Relaxed structures: P-3m1 Sb2Te(0001) on P63/mmc Ru(0001)

3 cells of Sb2Te(0001) on 7 of Ru(0001), with [1-100] along [5-4-10]; the film is strained by −4.5% and −4.5% in the plane and +6.9% along its normal. The learned potential PET-MAD placed the film on the substrate, for up to three pairs of terminations. DFT then relaxed up to 6 Å on each side of the interface, with the rest of the substrate held and the rest of the film rigid, and the same atoms of each slab alone.

The interface (42 Ru, 18 Sb and 9 Te atoms), relaxed in r2SCAN+rVV10:
69
Lattice="-1.3496 7.0126 0 -5.3983 -4.6751 0 0 0 43.2" pbc="T T F"
Ru -5.397 -3.118 7.162
Ru -4.048 -0.78 7.162
Ru -1.349 -0.78 7.162
Ru -5.397 1.557 7.162
Ru -2.698 1.557 7.162
Ru -4.048 3.895 7.162
Ru -1.349 3.895 7.162
Ru -5.398 -1.558 9.214
Ru -2.699 -1.558 9.214
Ru -4.049 0.779 9.214
Ru -1.349 0.78 9.214
Ru -5.398 3.117 9.214
Ru -2.699 3.117 9.214
Ru -1.349 5.455 9.214
Ru -5.399 -3.118 11.365
Ru -4.049 -0.78 11.365
Ru -1.35 -0.78 11.365
Ru -5.399 1.557 11.365
Ru -2.7 1.557 11.365
Ru -4.049 3.895 11.365
Ru -1.35 3.895 11.365
Ru -5.401 -1.559 13.516
Ru -2.698 -1.561 13.519
Ru -4.051 0.78 13.511
Ru -1.357 0.776 13.518
Ru -5.402 3.116 13.511
Ru -2.704 3.117 13.511
Ru -1.353 5.459 13.519
Ru -5.403 -3.124 15.621
Ru -4.044 -0.775 15.622
Ru -5.394 1.56 15.633
Ru -2.707 1.564 15.633
Ru -4.054 3.891 15.634
Ru -1.358 3.9 15.621
Ru -1.353 -0.779 15.665
Ru -5.401 -1.557 17.675
Ru -2.713 -1.548 17.696
Ru -4.05 0.777 17.69
Ru -1.339 0.785 17.693
Ru -5.405 3.121 17.691
Ru -2.695 3.122 17.69
Ru -1.357 5.446 17.692
Sb -1.351 -0.775 19.933
Sb -4.06 2.35 19.956
Sb -5.4 -1.551 20.241
Sb -3.102 -2.33 21.744
Sb -5.874 0.836 21.741
Sb -1.838 1.524 21.739
Sb -4.955 -3.873 24.052
Sb -3.621 -0.001 24.053
Sb -2.241 3.89 24.053
Sb -5.406 -1.552 25.69
Sb -1.357 -0.773 25.69
Sb -4.056 2.344 25.69
Te -3.154 -2.333 28.501
Te -5.853 0.784 28.501
Te -1.805 1.563 28.501
Sb -4.952 -3.893 30.28
Sb -3.602 0.003 30.28
Sb -2.252 3.899 30.28
Te -5.405 -1.553 32.302
Te -1.357 -0.774 32.302
Te -4.056 2.342 32.302
Sb -3.159 -2.339 34.358
Sb -5.858 0.778 34.358
Sb -1.81 1.557 34.358
Te -4.957 -3.892 36.122
Te -3.607 0.004 36.122
Te -2.257 3.9 36.122

The strained slab of P-3m1 Sb2Te(0001) alone (18 Sb and 9 Te atoms), relaxed in r2SCAN+rVV10:
27
Lattice="-1.3496 7.0126 0 -5.3983 -4.6751 0 0 0 30.24" pbc="T T F"
Sb -5.411 -1.547 7.075
Sb -1.365 -0.771 7.076
Sb -4.059 2.344 7.075
Sb -3.162 -2.332 8.665
Sb -5.862 0.79 8.665
Sb -1.808 1.567 8.665
Sb -4.96 -3.889 11.142
Sb -3.611 0.007 11.14
Sb -2.261 3.903 11.141
Sb -5.408 -1.552 12.735
Sb -1.359 -0.773 12.735
Sb -4.058 2.344 12.735
Te -3.156 -2.332 15.546
Te -5.855 0.784 15.546
Te -1.806 1.564 15.546
Sb -4.953 -3.892 17.325
Sb -3.603 0.004 17.325
Sb -2.254 3.9 17.325
Te -5.407 -1.553 19.347
Te -1.358 -0.774 19.347
Te -4.058 2.343 19.347
Sb -3.161 -2.339 21.403
Sb -5.86 0.778 21.403
Sb -1.811 1.557 21.403
Te -4.958 -3.892 23.168
Te -3.609 0.004 23.168
Te -2.259 3.9 23.168

The interface (42 Ru, 18 Sb and 9 Te atoms), relaxed in r2SCAN+rVV10:
69
Lattice="-1.3496 7.0126 0 -5.3983 -4.6751 0 0 0 43.2" pbc="T T F"
Ru -5.397 -3.118 7.038
Ru -4.048 -0.78 7.038
Ru -1.349 -0.78 7.038
Ru -5.397 1.557 7.038
Ru -2.698 1.557 7.038
Ru -4.048 3.895 7.038
Ru -1.349 3.895 7.038
Ru -5.398 -1.558 9.09
Ru -2.699 -1.558 9.09
Ru -4.049 0.779 9.09
Ru -1.349 0.78 9.09
Ru -5.398 3.117 9.09
Ru -2.699 3.117 9.09
Ru -1.349 5.455 9.09
Ru -5.399 -3.118 11.242
Ru -4.049 -0.78 11.242
Ru -1.35 -0.78 11.242
Ru -5.399 1.557 11.242
Ru -2.7 1.557 11.242
Ru -4.049 3.895 11.242
Ru -1.35 3.895 11.242
Ru -5.401 -1.56 13.385
Ru -2.702 -1.559 13.387
Ru -4.052 0.782 13.391
Ru -1.352 0.779 13.385
Ru -5.403 3.114 13.391
Ru -2.702 3.117 13.386
Ru -1.35 5.453 13.392
Ru -5.402 -3.116 15.512
Ru -4.051 -0.777 15.5
Ru -1.35 -0.781 15.502
Ru -5.401 1.558 15.535
Ru -2.699 1.559 15.512
Ru -4.054 3.895 15.501
Ru -1.35 3.894 15.513
Ru -5.396 -1.563 17.558
Ru -2.702 -1.558 17.564
Ru -4.058 0.766 17.563
Ru -1.357 0.781 17.557
Ru -5.385 3.119 17.565
Ru -2.698 3.122 17.557
Ru -1.362 5.468 17.566
Te -5.394 1.556 19.782
Te -1.356 2.345 19.806
Te -2.696 -1.557 20.161
Sb -4.526 -3.154 21.855
Sb -3.176 0.821 21.859
Sb -1.753 4.684 21.866
Te -4.933 -0.798 23.915
Te -0.926 0.012 23.927
Te -3.59 3.149 23.908
Sb -2.7 -1.551 25.987
Sb -5.4 1.566 25.987
Sb -1.351 2.345 25.987
Te -4.501 -3.107 27.768
Te -3.152 0.789 27.768
Te -1.802 4.685 27.768
Sb -4.957 -0.77 30.575
Sb -0.908 0.009 30.575
Sb -3.607 3.126 30.575
Sb -2.707 -1.55 32.181
Sb -5.406 1.567 32.181
Sb -1.357 2.346 32.181
Sb -4.507 -3.108 34.629
Sb -3.157 0.788 34.629
Sb -1.808 4.684 34.629
Sb -4.955 -0.771 36.235
Sb -0.907 0.009 36.235
Sb -3.606 3.125 36.235

The strained slab of P-3m1 Sb2Te(0001) alone (18 Sb and 9 Te atoms), relaxed in r2SCAN+rVV10:
27
Lattice="-1.3496 7.0126 0 -5.3983 -4.6751 0 0 0 30.24" pbc="T T F"
Te -2.694 -1.549 7.07
Te -5.393 1.567 7.07
Te -1.344 2.346 7.07
Sb -4.491 -3.108 8.823
Sb -3.141 0.788 8.823
Sb -1.791 4.684 8.823
Te -4.942 -0.771 10.88
Te -0.893 0.008 10.88
Te -3.593 3.125 10.88
Sb -2.692 -1.554 12.917
Sb -5.391 1.563 12.917
Sb -1.342 2.342 12.917
Te -4.492 -3.109 14.698
Te -3.143 0.786 14.698
Te -1.793 4.682 14.698
Sb -4.948 -0.773 17.505
Sb -0.899 0.007 17.505
Sb -3.598 3.123 17.505
Sb -2.698 -1.552 19.111
Sb -5.397 1.564 19.111
Sb -1.349 2.343 19.111
Sb -4.498 -3.11 21.559
Sb -3.148 0.786 21.559
Sb -1.799 4.682 21.559
Sb -4.947 -0.773 23.166
Sb -0.898 0.006 23.166
Sb -3.597 3.123 23.166
